Relaxed structures from a DFT study of CHC adsorbed on Si-terminated NiSi2(111)

They can include metastable forms and reference structures, such as a clean host or a free molecule. Learned potentials proposed many of the starting structures, and made any amorphous part.

A slab (C2HNi36Si72), relaxed in rev-vdW-DF2 with the first 54 atoms held:
111
Lattice="11.5344 0 0 -5.7672 9.9891 0 0 0 27.5" pbc="T T F"
Si 0 2.22 6
Si 3.845 2.22 6
Si 7.69 2.22 6
Si -1.922 5.55 6
Si 1.922 5.55 6
Si 5.767 5.55 6
Si -3.845 8.879 6
Si 0 8.879 6
Si 3.845 8.879 6
Ni 1.922 1.11 6.785
Ni 5.767 1.11 6.785
Ni 9.612 1.11 6.785
Ni 0 4.44 6.785
Ni 3.845 4.44 6.785
Ni 7.69 4.44 6.785
Ni -1.922 7.769 6.785
Ni 1.922 7.769 6.785
Ni 5.767 7.769 6.785
Si 0 0 7.57
Si 3.845 0 7.57
Si 7.69 0 7.57
Si -1.922 3.33 7.57
Si 1.922 3.33 7.57
Si 5.767 3.33 7.57
Si -3.845 6.659 7.57
Si 0 6.659 7.57
Si 3.845 6.659 7.57
Si 1.922 1.11 9.139
Si 5.767 1.11 9.139
Si 9.612 1.11 9.139
Si 0 4.44 9.139
Si 3.845 4.44 9.139
Si 7.69 4.44 9.139
Si -1.922 7.769 9.139
Si 1.922 7.769 9.139
Si 5.767 7.769 9.139
Ni 0 0 9.924
Ni 3.845 0 9.924
Ni 7.69 0 9.924
Ni -1.922 3.33 9.924
Ni 1.922 3.33 9.924
Ni 5.767 3.33 9.924
Ni -3.845 6.659 9.924
Ni 0 6.659 9.924
Ni 3.845 6.659 9.924
Si 0 2.22 10.709
Si 3.845 2.22 10.709
Si 7.69 2.22 10.709
Si -1.922 5.55 10.709
Si 1.922 5.55 10.709
Si 5.767 5.55 10.709
Si -3.845 8.879 10.709
Si 0 8.879 10.709
Si 3.845 8.879 10.709
Si -1.891 3.322 12.282
Si 1.95 3.317 12.265
Si 5.806 3.315 12.277
Si -3.81 6.641 12.271
Si 0.024 6.636 12.272
Si 3.876 6.643 12.274
Si -5.737 9.974 12.274
Si -1.891 9.967 12.274
Si 1.951 9.973 12.281
Ni 3.872 2.207 13.037
Ni 0.041 2.206 13.063
Ni 7.733 2.21 13.068
Ni -1.897 5.541 13.095
Ni 1.95 5.533 13.062
Ni 5.805 5.537 13.056
Ni 0.028 8.841 13.053
Ni -3.813 8.857 13.051
Ni 3.877 8.861 13.061
Si 5.804 1.082 13.8
Si 9.658 1.093 13.849
Si 3.881 4.42 13.834
Si 1.968 1.09 13.85
Si 0.032 4.423 13.868
Si 7.716 4.42 13.886
Si 1.955 7.748 13.854
Si -1.89 7.76 13.897
Si 5.803 7.751 13.856
Si 0.086 2.201 15.449
Si 3.913 2.192 15.397
Si 1.983 5.502 15.445
Si 5.828 5.543 15.448
Si -3.82 8.832 15.426
Si 0.049 8.838 15.443
Si 3.896 8.853 15.436
Si 7.758 2.205 15.471
Si -1.874 5.546 15.484
Ni 5.849 1.066 16.064
Ni 9.698 1.09 16.15
Ni 3.919 4.399 16.127
Ni 2.019 1.065 16.154
Ni 0.056 4.417 16.174
Ni 7.734 4.424 16.203
Ni 1.978 7.723 16.157
Ni 5.802 7.749 16.168
Ni -1.873 7.785 16.234
Si -1.867 3.308 16.901
Si 2.001 3.291 16.922
Si -3.804 6.649 16.927
Si 0.054 6.636 16.913
Si 3.898 6.609 16.883
Si 2.015 9.948 16.876
Si -5.687 9.971 16.879
Si 5.807 3.282 16.976
Si -1.879 9.973 17.063
C 5.019 1.169 17.902
C 5.231 2.338 18.517
H 4.86 2.691 19.486

A slab (C2HNi36Si72), relaxed in rev-vdW-DF2 with the first 54 atoms held:
111
Lattice="11.5344 0 0 -5.7672 9.9891 0 0 0 27.5" pbc="T T F"
Si 0 2.22 6
Si 3.845 2.22 6
Si 7.69 2.22 6
Si -1.922 5.55 6
Si 1.922 5.55 6
Si 5.767 5.55 6
Si -3.845 8.879 6
Si 0 8.879 6
Si 3.845 8.879 6
Ni 1.922 1.11 6.785
Ni 5.767 1.11 6.785
Ni 9.612 1.11 6.785
Ni 0 4.44 6.785
Ni 3.845 4.44 6.785
Ni 7.69 4.44 6.785
Ni -1.922 7.769 6.785
Ni 1.922 7.769 6.785
Ni 5.767 7.769 6.785
Si 0 0 7.57
Si 3.845 0 7.57
Si 7.69 0 7.57
Si -1.922 3.33 7.57
Si 1.922 3.33 7.57
Si 5.767 3.33 7.57
Si -3.845 6.659 7.57
Si 0 6.659 7.57
Si 3.845 6.659 7.57
Si 1.922 1.11 9.139
Si 5.767 1.11 9.139
Si 9.612 1.11 9.139
Si 0 4.44 9.139
Si 3.845 4.44 9.139
Si 7.69 4.44 9.139
Si -1.922 7.769 9.139
Si 1.922 7.769 9.139
Si 5.767 7.769 9.139
Ni 0 0 9.924
Ni 3.845 0 9.924
Ni 7.69 0 9.924
Ni -1.922 3.33 9.924
Ni 1.922 3.33 9.924
Ni 5.767 3.33 9.924
Ni -3.845 6.659 9.924
Ni 0 6.659 9.924
Ni 3.845 6.659 9.924
Si 0 2.22 10.709
Si 3.845 2.22 10.709
Si 7.69 2.22 10.709
Si -1.922 5.55 10.709
Si 1.922 5.55 10.709
Si 5.767 5.55 10.709
Si -3.845 8.879 10.709
Si 0 8.879 10.709
Si 3.845 8.879 10.709
Si -1.891 3.31 12.274
Si 1.954 3.311 12.263
Si 5.801 3.311 12.274
Si -3.812 6.641 12.277
Si 0.032 6.642 12.274
Si 3.878 6.642 12.274
Si -5.735 9.969 12.274
Si -1.89 9.969 12.274
Si 1.955 9.97 12.278
Ni 0.04 2.203 13.056
Ni 3.874 2.203 13.055
Ni 7.724 2.2 13.067
Ni -1.884 5.527 13.061
Ni 1.957 5.524 13.056
Ni 5.799 5.528 13.062
Ni -3.81 8.863 13.062
Ni 0.034 8.859 13.067
Ni 3.881 8.859 13.066
Si 5.8 1.091 13.834
Si 9.652 1.09 13.836
Si 1.96 7.745 13.836
Si 1.959 1.09 13.853
Si 0.038 4.418 13.854
Si 3.88 4.418 13.853
Si 7.727 4.422 13.854
Si -1.888 7.746 13.854
Si 5.807 7.746 13.853
Si 0.054 2.188 15.434
Si 3.898 2.189 15.433
Si -1.862 5.514 15.446
Si 1.977 5.518 15.434
Si 5.817 5.513 15.446
Si -3.789 8.854 15.446
Si 7.745 2.197 15.467
Si 0.047 8.843 15.467
Si 3.911 8.841 15.465
Ni 5.812 1.084 16.117
Ni 9.676 1.081 16.119
Ni 1.979 7.729 16.119
Ni 1.977 1.081 16.163
Ni 0.058 4.406 16.163
Ni 3.897 4.407 16.163
Ni 7.746 4.416 16.162
Ni -1.874 7.732 16.163
Ni 5.832 7.732 16.161
Si -1.868 3.285 16.895
Si 1.977 3.298 16.863
Si 5.82 3.287 16.895
Si -3.79 6.628 16.872
Si 0.066 6.635 16.895
Si 3.889 6.634 16.894
Si -5.723 9.964 16.894
Si -1.859 9.964 16.895
Si 1.977 9.957 16.899
C 1.962 9.966 18.716
C 1.953 9.971 19.936
H 1.947 9.976 21.007

A slab (C2HNi36Si72), relaxed in rev-vdW-DF2 with the first 54 atoms held:
111
Lattice="11.5344 0 0 -5.7672 9.9891 0 0 0 27.5" pbc="T T F"
Si 0 2.22 6
Si 3.845 2.22 6
Si 7.69 2.22 6
Si -1.922 5.55 6
Si 1.922 5.55 6
Si 5.767 5.55 6
Si -3.845 8.879 6
Si 0 8.879 6
Si 3.845 8.879 6
Ni 1.922 1.11 6.785
Ni 5.767 1.11 6.785
Ni 9.612 1.11 6.785
Ni 0 4.44 6.785
Ni 3.845 4.44 6.785
Ni 7.69 4.44 6.785
Ni -1.922 7.769 6.785
Ni 1.922 7.769 6.785
Ni 5.767 7.769 6.785
Si 0 0 7.57
Si 3.845 0 7.57
Si 7.69 0 7.57
Si -1.922 3.33 7.57
Si 1.922 3.33 7.57
Si 5.767 3.33 7.57
Si -3.845 6.659 7.57
Si 0 6.659 7.57
Si 3.845 6.659 7.57
Si 1.922 1.11 9.139
Si 5.767 1.11 9.139
Si 9.612 1.11 9.139
Si 0 4.44 9.139
Si 3.845 4.44 9.139
Si 7.69 4.44 9.139
Si -1.922 7.769 9.139
Si 1.922 7.769 9.139
Si 5.767 7.769 9.139
Ni 0 0 9.924
Ni 3.845 0 9.924
Ni 7.69 0 9.924
Ni -1.922 3.33 9.924
Ni 1.922 3.33 9.924
Ni 5.767 3.33 9.924
Ni -3.845 6.659 9.924
Ni 0 6.659 9.924
Ni 3.845 6.659 9.924
Si 0 2.22 10.709
Si 3.845 2.22 10.709
Si 7.69 2.22 10.709
Si -1.922 5.55 10.709
Si 1.922 5.55 10.709
Si 5.767 5.55 10.709
Si -3.845 8.879 10.709
Si 0 8.879 10.709
Si 3.845 8.879 10.709
Si -1.893 3.321 12.278
Si 1.959 3.309 12.273
Si 5.807 3.313 12.273
Si -3.81 6.641 12.266
Si 0.031 6.647 12.281
Si 3.872 6.64 12.268
Si -5.739 9.972 12.268
Si -1.884 9.968 12.273
Si 1.956 9.972 12.274
Ni 5.801 5.535 13.05
Ni -3.814 8.857 13.039
Ni 0.035 2.205 13.06
Ni 3.894 2.199 13.064
Ni 7.724 2.2 13.074
Ni -1.892 5.544 13.082
Ni 1.957 5.521 13.062
Ni 0.04 8.869 13.087
Ni 3.876 8.858 13.062
Si 1.96 1.083 13.833
Si 9.655 1.088 13.848
Si 3.885 4.413 13.848
Si 5.804 7.75 13.84
Si 5.817 1.088 13.885
Si 0.031 4.421 13.857
Si 7.719 4.423 13.856
Si 1.962 7.739 13.851
Si -1.888 7.765 13.877
Si 0.063 2.195 15.442
Si 3.916 2.195 15.427
Si 7.765 2.204 15.443
Si 1.973 5.494 15.441
Si 5.812 5.561 15.419
Si -3.856 8.819 15.397
Si 3.89 8.848 15.432
Si -1.885 5.537 15.466
Si 0.057 8.842 15.475
Ni 1.992 1.063 16.127
Ni 5.891 1.069 16.201
Ni 9.685 1.091 16.151
Ni 0.042 4.413 16.162
Ni 3.907 4.391 16.155
Ni 7.718 4.426 16.166
Ni 1.972 7.696 16.153
Ni 5.785 7.746 16.16
Ni -1.891 7.773 16.198
Si -1.881 3.31 16.904
Si 1.967 3.29 16.899
Si 5.81 3.353 16.916
Si -3.818 6.648 16.917
Si 0.037 6.624 16.911
Si 3.894 6.602 16.892
Si 2.085 9.876 16.915
Si -5.693 9.963 16.902
Si -1.963 9.924 16.994
C 4.896 0.915 18.012
C 5.721 1.932 18.265
H 6.434 1.996 19.099

A slab (C2HNi36Si72), relaxed in rev-vdW-DF2 with the first 54 atoms held:
111
Lattice="11.5344 0 0 -5.7672 9.9891 0 0 0 27.5" pbc="T T F"
Si 0 2.22 6
Si 3.845 2.22 6
Si 7.69 2.22 6
Si -1.922 5.55 6
Si 1.922 5.55 6
Si 5.767 5.55 6
Si -3.845 8.879 6
Si 0 8.879 6
Si 3.845 8.879 6
Ni 1.922 1.11 6.785
Ni 5.767 1.11 6.785
Ni 9.612 1.11 6.785
Ni 0 4.44 6.785
Ni 3.845 4.44 6.785
Ni 7.69 4.44 6.785
Ni -1.922 7.769 6.785
Ni 1.922 7.769 6.785
Ni 5.767 7.769 6.785
Si 0 0 7.57
Si 3.845 0 7.57
Si 7.69 0 7.57
Si -1.922 3.33 7.57
Si 1.922 3.33 7.57
Si 5.767 3.33 7.57
Si -3.845 6.659 7.57
Si 0 6.659 7.57
Si 3.845 6.659 7.57
Si 1.922 1.11 9.139
Si 5.767 1.11 9.139
Si 9.612 1.11 9.139
Si 0 4.44 9.139
Si 3.845 4.44 9.139
Si 7.69 4.44 9.139
Si -1.922 7.769 9.139
Si 1.922 7.769 9.139
Si 5.767 7.769 9.139
Ni 0 0 9.924
Ni 3.845 0 9.924
Ni 7.69 0 9.924
Ni -1.922 3.33 9.924
Ni 1.922 3.33 9.924
Ni 5.767 3.33 9.924
Ni -3.845 6.659 9.924
Ni 0 6.659 9.924
Ni 3.845 6.659 9.924
Si 0 2.22 10.709
Si 3.845 2.22 10.709
Si 7.69 2.22 10.709
Si -1.922 5.55 10.709
Si 1.922 5.55 10.709
Si 5.767 5.55 10.709
Si -3.845 8.879 10.709
Si 0 8.879 10.709
Si 3.845 8.879 10.709
Si -1.901 3.304 12.275
Si 1.957 3.297 12.269
Si 5.8 3.325 12.276
Si 0.022 6.647 12.275
Si 3.876 6.646 12.271
Si -3.804 6.666 12.282
Si -5.724 9.944 12.27
Si -1.882 9.98 12.273
Si 1.951 9.97 12.275
Ni 0.034 2.155 13.018
Ni 1.957 5.529 13.046
Ni 3.882 2.209 13.062
Ni 7.712 2.198 13.06
Ni -1.901 5.532 13.062
Ni 5.807 5.554 13.06
Ni -3.78 8.882 13.123
Ni 0.033 8.86 13.064
Ni 3.875 8.857 13.075
Si 0.027 4.386 13.747
Si 3.892 4.43 13.843
Si 1.971 1.119 13.919
Si 5.786 1.083 13.869
Si 9.638 1.087 13.851
Si 7.716 4.428 13.858
Si -1.866 7.742 13.922
Si 1.952 7.749 13.864
Si 5.814 7.775 13.873
Si 0.038 2.105 15.375
Si 7.682 2.196 15.426
Si -1.876 5.53 15.449
Si 1.973 5.514 15.38
Si 5.824 5.588 15.443
Si 3.911 2.233 15.458
Si -3.744 8.912 15.524
Si 0.052 8.885 15.454
Si 3.87 8.855 15.462
Ni 0.018 4.278 15.961
Ni 3.918 4.479 16.149
Ni 5.802 1.103 16.179
Ni 9.603 1.1 16.163
Ni 7.711 4.443 16.17
Ni 1.944 7.697 16.183
Ni 5.846 7.818 16.178
Ni 1.989 1.196 16.274
Ni -1.808 7.718 16.262
Si 0.032 0.047 16.919
Si 5.805 3.333 16.9
Si 9.552 3.331 16.924
Si -3.789 6.656 16.92
Si 3.911 6.674 16.907
Si 1.945 9.945 16.905
Si 0.158 6.438 17.05
Si -1.859 9.979 16.955
Si 2.009 3.568 17.102
C 0.506 4.716 17.882
C -0.474 3.703 17.997
H -0.103 2.719 18.352
